Relaxed surfaces of Fe4TiZnSi2 (P4/mmm)

Miller indices refer to the conventional cell with roughly a = 4.0 Å, c = 5.7 Å. A slab's termination, or an adsorbate's site, needn't be the most stable one. Unless it was free, the lattice is the bulk crystal's, which may come from another functional.

A (100) slab (24 Fe, 12 Si, 6 Ti and 6 Zn atoms, net moment 1.8 μB), relaxed in r2SCAN with the first 16 atoms held:
48
Lattice="4.0114 0 0 0 11.2854 0 0 0 24.7286" pbc="T T F"
Si 2.006 0 11.361
Fe 0 1.433 11.361
Zn 2.006 2.821 11.361
Fe 0 4.206 11.361
Si 2.006 5.643 11.361
Fe 0 7.079 11.361
Zn 2.006 8.464 11.361
Fe 0 9.852 11.361
Ti 0 0 13.367
Fe 2.006 1.436 13.367
Si 0 2.821 13.367
Fe 2.006 4.209 13.367
Ti 0 5.643 13.367
Fe 2.006 7.076 13.367
Si 0 8.464 13.367
Fe 2.006 9.849 13.367
Zn 2.006 2.822 6.73
Zn 2.006 8.464 6.73
Fe 0 1.382 7.256
Fe 0 4.261 7.258
Fe 0 7.024 7.258
Fe 0 9.903 7.256
Si 2.006 0 7.452
Si 2.006 5.643 7.451
Ti 0 0 9.34
Fe 2.006 1.501 9.302
Si 0 2.83 9.339
Fe 2.006 4.156 9.309
Fe 2.006 7.129 9.309
Si 0 8.455 9.339
Fe 2.006 9.785 9.302
Ti 0 5.643 9.35
Si 2.006 0 15.345
Zn 2.006 2.834 15.28
Si 2.006 5.643 15.33
Zn 2.006 8.451 15.28
Fe 0 1.42 15.435
Fe 0 4.21 15.441
Fe 0 7.075 15.441
Fe 0 9.866 15.435
Fe 2.006 1.513 17.285
Fe 2.006 4.141 17.304
Fe 2.006 7.145 17.304
Fe 2.006 9.772 17.285
Ti 0 0 17.476
Si 0 2.817 17.494
Ti 0 5.643 17.456
Si 0 8.468 17.494

A (112) slab (48 Fe, 24 Si, 12 Ti and 12 Zn atoms, net moment 4.1 μB), relaxed in r2SCAN:
96
Lattice="5.673 0 0 0 16.0029 0 0 0 24.7379" pbc="T T F"
Zn 0.022 3.909 6.757
Zn 5.651 11.91 6.757
Ti 5.659 0.036 7.312
Fe 1.395 5.923 7.289
Fe 4.27 5.901 7.253
Si 2.839 7.901 7.331
Ti 0.014 8.038 7.312
Fe 1.403 13.903 7.253
Fe 4.278 13.925 7.289
Si 2.834 15.903 7.331
Fe 1.51 2.046 7.432
Fe 4.159 2.055 7.43
Si 2.81 4.04 7.384
Fe 4.163 10.047 7.432
Fe 1.514 10.057 7.43
Si 2.863 12.041 7.384
Fe 4.253 0.006 9.33
Fe 1.405 3.959 9.342
Fe 4.311 3.961 9.298
Fe 1.42 8.008 9.33
Fe 4.27 7.995 9.324
Fe 1.362 11.962 9.298
Fe 4.268 11.96 9.342
Fe 1.403 15.997 9.324
Si 0.016 1.978 9.377
Si 0.044 5.988 9.367
Ti 2.84 5.967 9.356
Si 5.657 9.98 9.377
Ti 2.833 13.969 9.356
Si 5.629 13.989 9.367
Zn 2.832 1.986 9.466
Zn 2.841 9.988 9.466
Zn 0.002 7.987 11.337
Zn 5.671 15.989 11.337
Fe 1.407 1.953 11.376
Fe 4.266 1.963 11.374
Ti 0.006 3.972 11.371
Si 2.807 3.959 11.388
Fe 1.424 6.011 11.386
Fe 4.252 5.991 11.372
Si 2.838 7.994 11.364
Fe 1.407 9.965 11.374
Fe 4.266 9.955 11.376
Si 2.866 11.961 11.388
Ti 5.667 11.973 11.371
Fe 1.421 13.993 11.372
Fe 4.249 14.012 11.386
Si 2.835 15.995 11.364
Si 0.029 1.988 13.349
Si 5.644 9.99 13.349
Ti 2.831 1.976 13.366
Fe 1.43 3.994 13.362
Fe 4.243 3.984 13.363
Si 0.002 5.955 13.374
Zn 2.838 5.962 13.4
Fe 4.26 7.938 13.352
Fe 1.416 7.958 13.366
Ti 2.842 9.977 13.366
Fe 1.43 11.985 13.363
Fe 4.243 11.995 13.362
Zn 2.835 13.963 13.4
Si 5.671 13.957 13.374
Fe 1.413 15.939 13.352
Fe 4.257 15.959 13.366
Zn 0.004 3.961 15.272
Zn 5.669 11.963 15.272
Fe 1.432 1.988 15.396
Fe 4.198 1.987 15.44
Si 2.821 3.969 15.361
Fe 4.256 5.941 15.408
Fe 1.433 5.954 15.414
Ti 0.003 7.982 15.382
Si 2.88 7.961 15.371
Fe 1.475 9.988 15.44
Fe 4.241 9.99 15.396
Si 2.852 11.97 15.361
Fe 1.417 13.942 15.408
Fe 4.24 13.955 15.414
Si 2.793 15.962 15.371
Ti 5.67 15.983 15.382
Fe 1.326 3.902 17.306
Fe 4.35 3.892 17.308
Fe 1.323 11.894 17.308
Fe 4.347 11.903 17.306
Fe 1.441 0.024 17.449
Si 0.027 1.908 17.354
Ti 2.851 5.911 17.426
Si 0.003 6.048 17.406
Fe 4.232 8.026 17.449
Si 5.646 9.909 17.354
Ti 2.822 13.913 17.426
Si 5.67 14.049 17.406
Fe 4.24 0.046 17.485
Fe 1.433 8.048 17.485
Zn 2.814 2.039 17.981
Zn 2.859 10.04 17.981

A (001) slab (16 Fe, 8 Si, 4 Ti and 4 Zn atoms, net moment 1.1 μB), relaxed in r2SCAN with the first 12 atoms held:
32
Lattice="4.0114 0 0 0 8.0228 0 0 0 25.9882" pbc="T T F"
Ti 0 0 11.559
Si 2.006 2.006 11.559
Ti 0 4.011 11.559
Si 2.006 6.017 11.559
Fe 2.006 0 12.995
Fe 0 2.006 12.993
Fe 2.006 4.011 12.995
Fe 0 6.017 12.993
Si 0 0 14.381
Zn 2.006 2.006 14.381
Si 0 4.011 14.381
Zn 2.006 6.017 14.381
Zn 2.006 4.396 7.021
Fe 0 5.925 7.449
Zn 2.006 1.991 8.598
Si 0 3.999 8.804
Fe 2.006 6.139 8.752
Si 0 7.969 8.789
Fe 0 1.995 10.006
Fe 2.006 4.063 10.064
Fe 0 6.011 10.114
Fe 2.006 8.012 10.082
Fe 2.006 3.999 15.772
Fe 0 6.059 15.784
Fe 0 1.977 15.859
Fe 2.006 8.016 15.874
Si 2.006 1.987 17.224
Si 2.006 5.959 17.165
Ti 0 4.113 17.256
Ti 0 8.006 17.372
Fe 0 2.195 18.738
Fe 2.006 3.917 18.809

A (101) slab (32 Fe, 16 Si, 8 Ti and 8 Zn atoms, net moment 7.7 μB), relaxed in r2SCAN with the first 20 atoms held:
64
Lattice="4.0114 0 0 0 13.8465 0 0 0 27.7514" pbc="T T F"
Fe 0 6.868 12.228
Fe 0 13.788 12.226
Fe 2.006 3.443 12.254
Fe 2.006 10.369 12.256
Si 2.006 1.113 13.058
Si 0 4.574 13.058
Si 2.006 8.036 13.058
Si 0 11.497 13.058
Fe 0 2.283 13.891
Fe 2.006 5.703 13.861
Fe 0 9.204 13.889
Fe 2.006 12.629 13.863
Zn 2.006 3.412 14.693
Ti 0 6.874 14.693
Zn 2.006 10.335 14.693
Ti 0 13.797 14.693
Fe 2.006 1.119 15.524
Fe 0 4.543 15.497
Fe 2.006 8.044 15.525
Fe 0 11.464 15.496
Fe 0 0.216 7.533
Fe 0 7.173 7.603
Zn 2.006 8.744 7.646
Zn 2.006 1.734 7.69
Ti 0 4.346 8.099
Ti 0 11.307 8.118
Fe 2.006 5.814 8.835
Fe 2.006 12.792 8.839
Fe 0 2.145 9.012
Fe 0 9.146 9.059
Si 2.006 3.419 9.816
Si 2.006 10.425 9.799
Si 0 6.82 9.896
Si 0 13.79 9.91
Fe 2.006 8.059 10.425
Fe 2.006 1.128 10.534
Fe 0 4.557 10.512
Fe 0 11.516 10.506
Zn 2.006 5.737 11.388
Zn 2.006 12.652 11.395
Ti 0 2.268 11.462
Ti 0 9.189 11.48
Si 0 2.247 16.313
Si 0 9.191 16.289
Si 2.006 5.748 16.351
Si 2.006 12.632 16.373
Fe 2.006 3.418 17.139
Fe 0 6.872 17.157
Fe 2.006 10.325 17.153
Fe 0 13.801 17.159
Zn 2.006 1.111 17.859
Zn 2.006 8.036 17.86
Ti 0 4.562 18.075
Ti 0 11.487 18.063
Fe 2.006 5.8 18.82
Fe 2.006 12.724 18.827
Fe 0 2.162 18.881
Fe 0 9.086 18.885
Si 2.006 3.488 19.494
Si 2.006 10.419 19.499
Si 0 6.701 19.621
Si 0 13.621 19.617
Fe 2.006 1.068 20.243
Fe 2.006 8 20.242

A (113) slab (56 Fe, 28 Si, 14 Ti and 14 Zn atoms, net moment 0.7 μB), relaxed in r2SCAN:
112
Lattice="5.673 0 0 0 20.4207 0 0 0 25.673" pbc="T T F"
Zn 2.834 18.807 7.17
Si 0.002 18.961 7.409
Fe 1.421 0.371 7.62
Fe 4.251 0.368 7.619
Fe 4.159 10.352 7.622
Fe 1.412 10.321 7.686
Si 5.672 2.288 8.06
Ti 2.839 2.388 8.058
Si 2.831 12.443 8.135
Ti 0.015 12.468 8.105
Zn 2.822 6.347 8.328
Zn 0.001 16.467 8.361
Fe 1.335 4.366 8.569
Fe 4.338 4.374 8.573
Fe 1.48 14.489 8.608
Fe 4.185 14.49 8.59
Si 0.011 6.326 8.877
Si 2.835 16.483 8.892
Fe 4.266 8.235 9.063
Fe 1.394 8.215 9.154
Fe 1.419 18.342 9.186
Fe 4.252 18.342 9.184
Ti 2.833 10.202 9.736
Ti 0 20.401 9.659
Si 2.839 20.376 9.66
Si 5.66 10.19 9.751
Fe 1.429 1.97 10.047
Fe 4.243 1.971 10.048
Fe 1.391 12.166 10.108
Fe 4.271 12.169 10.112
Zn 0 3.889 10.55
Si 2.833 3.891 10.465
Si 5.669 14.09 10.519
Zn 2.837 14.091 10.594
Fe 1.462 5.86 10.779
Fe 4.214 5.863 10.77
Fe 1.376 16.048 10.775
Fe 4.296 16.049 10.775
Ti 0.001 7.837 11.225
Ti 2.837 18.029 11.215
Si 5.672 18.049 11.189
Si 2.835 7.86 11.257
Fe 1.427 20.021 11.624
Fe 4.248 20.023 11.627
Fe 1.411 9.823 11.709
Fe 4.254 9.823 11.709
Si 0.004 1.548 12.025
Zn 2.838 1.552 12.007
Si 2.839 11.78 12.111
Zn 5.67 11.781 12.104
Fe 1.43 3.502 12.454
Fe 4.249 3.5 12.455
Fe 1.408 13.719 12.487
Fe 4.263 13.723 12.49
Si 0 5.482 12.837
Ti 2.837 5.482 12.837
Ti 0 15.693 12.837
Si 2.837 15.693 12.837
Fe 1.424 7.465 13.218
Fe 4.243 7.463 13.219
Fe 1.41 17.662 13.183
Fe 4.265 17.666 13.186
Si 5.669 9.416 13.648
Zn 0.003 19.605 13.569
Si 2.834 19.605 13.562
Zn 2.835 9.413 13.666
Fe 1.419 1.142 13.964
Fe 4.262 1.142 13.964
Fe 1.425 11.362 14.046
Fe 4.246 11.364 14.049
Ti -0.001 3.128 14.448
Si 2.838 3.105 14.416
Si 0.001 13.337 14.484
Ti 2.836 13.357 14.458
Fe 1.459 5.102 14.903
Fe 4.211 5.104 14.894
Fe 1.377 15.336 14.898
Fe 4.297 15.337 14.898
Zn 0 7.076 15.123
Zn 2.836 17.295 15.079
Si 2.84 7.074 15.208
Si 0.004 17.295 15.154
Fe 1.43 8.993 15.625
Fe 4.244 8.995 15.626
Fe 1.402 19.217 15.561
Fe 4.282 19.22 15.565
Si 0.013 0.775 15.922
Ti 2.84 0.762 15.937
Ti 0 10.985 16.014
Si 2.834 11.01 16.013
Fe 4.279 2.75 16.519
Fe 1.421 13.043 16.489
Fe 4.254 13.044 16.487
Fe 1.407 2.73 16.61
Si 5.662 4.639 16.796
Si 2.838 14.902 16.781
Fe 1.335 6.591 17.1
Fe 4.338 6.599 17.104
Fe 1.488 16.895 17.083
Fe 4.193 16.896 17.065
Zn 2.851 4.617 17.345
Zn 5.672 14.918 17.312
Si 2.842 18.942 17.538
Ti 2.834 8.576 17.615
Si 0.001 8.677 17.613
Ti 5.658 18.918 17.568
Fe 4.262 0.644 17.987
Fe 1.514 0.613 18.051
Fe 1.422 10.597 18.054
Fe 4.252 10.594 18.053
Si 5.671 12.424 18.264
Zn 2.839 12.578 18.503

A (111) slab (40 Fe, 20 Si, 10 Ti and 10 Zn atoms, net moment 3.3 μB), relaxed in r2SCAN:
80
Lattice="5.673 0 0 0 12.631 0 0 0 27.3716" pbc="T T F"
Si 2.841 4.973 7.376
Ti 0.002 5.145 7.351
Fe 1.402 3.186 7.925
Fe 4.282 3.179 7.924
Zn 2.827 7.469 7.936
Fe 1.51 9.637 7.982
Fe 4.154 9.628 7.992
Zn 0.016 1.133 8.079
Si 2.831 1.334 8.538
Si 5.671 7.693 8.609
Fe 1.457 11.976 9.043
Fe 4.22 11.974 9.027
Fe 1.407 5.754 9.239
Fe 4.27 5.759 9.233
Si 0.025 3.773 9.903
Ti 2.838 3.772 9.878
Ti 0.001 10.059 9.925
Si 2.828 10.083 9.999
Fe 1.405 1.792 10.433
Fe 4.298 1.788 10.405
Fe 1.467 8.119 10.469
Fe 4.2 8.12 10.469
Zn 2.844 12.573 11.092
Si 5.67 12.58 11.128
Si 2.839 6.276 11.194
Zn 5.669 6.309 11.19
Fe 1.413 4.423 11.794
Fe 4.263 4.407 11.782
Fe 1.409 10.735 11.833
Fe 4.248 10.728 11.809
Si 2.844 2.501 12.382
Ti 5.672 2.475 12.389
Si 5.64 8.815 12.432
Ti 2.834 8.806 12.457
Fe 1.418 0.557 13.016
Fe 4.244 0.589 13.009
Fe 1.415 6.907 13.083
Fe 4.252 6.897 13.073
Zn 2.844 5.014 13.686
Si 5.665 5.014 13.686
Si 2.857 11.33 13.686
Zn 5.633 11.33 13.686
Fe 1.415 3.122 14.288
Fe 4.252 3.131 14.298
Fe 4.244 9.439 14.363
Fe 1.418 9.472 14.356
Ti 2.834 1.223 14.915
Si 5.64 1.214 14.94
Si 2.844 7.528 14.989
Ti 5.672 7.553 14.983
Fe 1.409 11.925 15.539
Fe 1.413 5.606 15.577
Fe 4.263 5.622 15.59
Fe 4.248 11.932 15.563
Zn 5.669 3.719 16.182
Si 2.839 3.753 16.177
Si 5.67 10.079 16.243
Zn 2.844 10.087 16.28
Fe 1.467 1.91 16.903
Fe 4.2 1.909 16.903
Fe 1.405 8.237 16.938
Fe 4.298 8.241 16.967
Ti 0.001 12.6 17.447
Si 2.828 12.577 17.372
Si 0.025 6.256 17.468
Ti 2.838 6.256 17.494
Fe 1.407 4.275 18.133
Fe 4.27 4.269 18.138
Fe 1.457 10.684 18.329
Fe 4.22 10.686 18.345
Si 5.671 2.336 18.762
Si 2.831 8.695 18.834
Zn 0.016 8.896 19.293
Fe 1.51 0.392 19.389
Fe 4.154 0.401 19.38
Zn 2.827 2.56 19.435
Fe 1.402 6.843 19.447
Fe 4.282 6.85 19.448
Ti 0.002 4.884 20.02
Si 2.841 5.055 19.995

A (211) slab (48 Fe, 24 Si, 12 Ti and 12 Zn atoms, net moment 4.2 μB), relaxed in r2SCAN with the first 36 atoms held:
96
Lattice="8.9698 0 0 1.794 11.842 0 0 0 24.9578" pbc="T T F"
Ti 7.176 1.631 10.769
Zn 0.897 4.591 10.769
Ti 3.588 7.552 10.769
Zn 6.279 10.512 10.769
Fe 2.691 0.265 11.204
Fe 5.382 3.271 11.189
Fe 8.073 6.183 11.204
Fe 1.794 9.189 11.19
Si 0.897 1.902 11.624
Si 3.588 4.863 11.624
Si 6.279 7.823 11.624
Si 8.97 10.784 11.624
Fe 8.073 3.54 12.045
Fe 4.485 9.464 12.044
Fe 5.382 0.534 12.059
Fe 1.794 6.457 12.058
Ti 3.588 2.174 12.479
Zn 6.279 5.135 12.479
Ti 8.97 8.095 12.479
Zn 2.691 11.056 12.479
Fe 8.073 0.808 12.913
Fe 1.794 3.815 12.899
Fe 4.485 6.726 12.914
Fe 7.176 9.733 12.899
Si 6.279 2.446 13.334
Si 8.97 5.406 13.334
Si 2.691 8.367 13.334
Si 5.382 11.327 13.334
Fe 1.794 1.077 13.769
Fe 4.485 4.084 13.754
Fe 7.176 7.001 13.768
Fe 9.867 10.007 13.753
Ti 8.97 2.718 14.189
Zn 2.691 5.678 14.189
Ti 5.382 8.639 14.189
Zn 8.073 11.599 14.189
Zn 4.602 9.257 7.247
Ti 2.017 6.309 7.393
Fe 3.855 1.852 7.705
Fe 6.514 4.874 7.796
Fe 9.11 8.057 7.824
Fe 2.755 10.898 7.802
Si 1.89 3.688 8.183
Si 7.187 9.535 8.17
Si 8.232 0.822 8.292
Si 4.58 6.737 8.3
Fe 6.276 2.234 8.492
Fe 9.003 5.286 8.524
Fe 5.478 11.277 8.483
Fe 2.692 8.347 8.567
Zn 4.43 4.047 8.721
Zn 9.781 10.063 8.947
Ti 1.811 1.126 9.03
Ti 7.169 7.007 9.028
Fe 7.965 11.684 9.242
Fe 8.98 2.788 9.388
Fe 2.684 5.642 9.461
Fe 5.401 8.656 9.506
Si 4.435 1.379 10.034
Si 7.177 4.294 9.962
Si 9.862 7.277 9.984
Si 3.606 10.228 9.975
Fe 2.714 3.038 10.331
Fe 8.072 8.948 10.318
Fe 5.368 5.864 10.35
Fe 1.813 11.824 10.356
Fe 7.124 4.328 14.624
Fe 3.579 10.338 14.639
Fe 4.505 1.377 14.653
Fe 9.849 7.268 14.65
Si 8.105 8.917 14.93
Si 8.916 0.05 15.005
Si 2.682 3.003 15.025
Si 5.424 5.972 14.991
Fe 7.114 1.632 15.441
Fe 6.249 10.575 15.443
Fe 0.899 4.652 15.533
Fe 3.619 7.535 15.594
Ti 5.302 3.26 16.029
Fe 7.946 6.141 15.978
Ti 1.833 9.164 16.006
Fe 2.802 0.57 16.073
Fe 3.564 5.04 16.341
Fe 0.844 1.939 16.376
Fe 6.232 7.879 16.458
Fe 8.966 10.795 16.456
Si 5.399 0.542 16.723
Si 8.071 3.565 16.664
Si 4.451 9.57 16.722
Si 1.668 6.542 16.769
Zn 8.673 8.166 17.404
Zn 2.603 11.407 17.406
Ti 1.948 3.758 17.477
Zn 5.905 5.512 17.459
Fe 6.892 9.976 17.544
Fe 7.81 1.239 17.561

A (100) slab (48 Fe, 24 Si, 12 Ti and 12 Zn atoms, net moment 7.8 μB), relaxed in r2SCAN:
96
Lattice="4.0114 0 0 0 22.5707 0 0 0 26.7343" pbc="T T F"
Si 0 19.605 7.188
Si 0 13.998 7.341
Ti 0 16.867 7.317
Fe 2.006 21.013 7.371
Ti 0 11.166 7.495
Fe 2.006 12.702 7.531
Fe 2.006 15.338 7.474
Fe 2.006 18.395 7.475
Zn 2.006 8.63 8.645
Zn 2.006 2.876 8.728
Fe 0 1.349 9.076
Fe 0 21.266 9.114
Fe 0 7.227 9.199
Fe 0 4.259 9.28
Fe 0 15.438 9.329
Fe 0 18.346 9.29
Si 2.006 0.024 9.371
Si 2.006 5.703 9.425
Fe 0 12.606 9.406
Si 2.006 16.894 9.387
Zn 2.006 19.747 9.447
Fe 0 9.746 9.481
Si 2.006 11.245 9.476
Zn 2.006 14.044 9.524
Fe 2.006 1.572 11.188
Ti 0 0.055 11.261
Si 0 2.901 11.313
Fe 2.006 4.233 11.311
Ti 0 5.703 11.327
Fe 2.006 7.167 11.34
Fe 2.006 9.808 11.341
Ti 0 16.919 11.344
Si 0 19.738 11.326
Fe 2.006 21.185 11.308
Si 0 14.111 11.438
Fe 2.006 15.502 11.386
Fe 2.006 18.337 11.352
Si 0 8.462 11.455
Ti 0 11.288 11.48
Fe 2.006 12.673 11.462
Si 2.006 0.052 13.255
Fe 0 1.462 13.266
Zn 2.006 2.851 13.333
Fe 0 4.249 13.336
Si 2.006 16.939 13.332
Fe 0 18.369 13.347
Zn 2.006 19.773 13.303
Fe 0 21.163 13.278
Si 2.006 5.654 13.402
Fe 0 7.084 13.387
Zn 2.006 8.488 13.431
Zn 2.006 14.136 13.401
Fe 0 15.534 13.398
Fe 0 9.878 13.456
Si 2.006 11.337 13.48
Fe 0 12.748 13.468
Ti 0 0.003 15.255
Fe 2.006 1.388 15.272
Si 0 2.826 15.296
Fe 2.006 4.217 15.348
Si 0 19.748 15.279
Ti 0 5.634 15.39
Fe 2.006 7.052 15.382
Si 0 8.452 15.408
Fe 2.006 9.9 15.426
Si 0 14.186 15.422
Fe 2.006 15.518 15.423
Ti 0 16.988 15.407
Fe 2.006 18.452 15.394
Fe 2.006 21.093 15.393
Ti 0 11.34 15.473
Fe 2.006 12.858 15.546
Zn 2.006 2.758 17.21
Fe 0 1.321 17.329
Si 2.006 5.609 17.348
Zn 2.006 8.462 17.288
Si 2.006 16.988 17.31
Fe 0 21.031 17.253
Si 2.006 22.531 17.258
Fe 0 4.153 17.405
Fe 0 7.06 17.444
Si 2.006 11.31 17.363
Fe 0 15.544 17.455
Fe 0 18.512 17.535
Fe 0 9.98 17.62
Fe 0 12.634 17.658
Zn 2.006 14.161 18.006
Zn 2.006 19.915 18.089
Fe 2.006 1.417 19.203
Ti 0 22.452 19.239
Fe 2.006 4.052 19.26
Fe 2.006 7.11 19.26
Si 0 2.713 19.393
Ti 0 5.582 19.417
Fe 2.006 9.728 19.363
Si 0 8.319 19.546
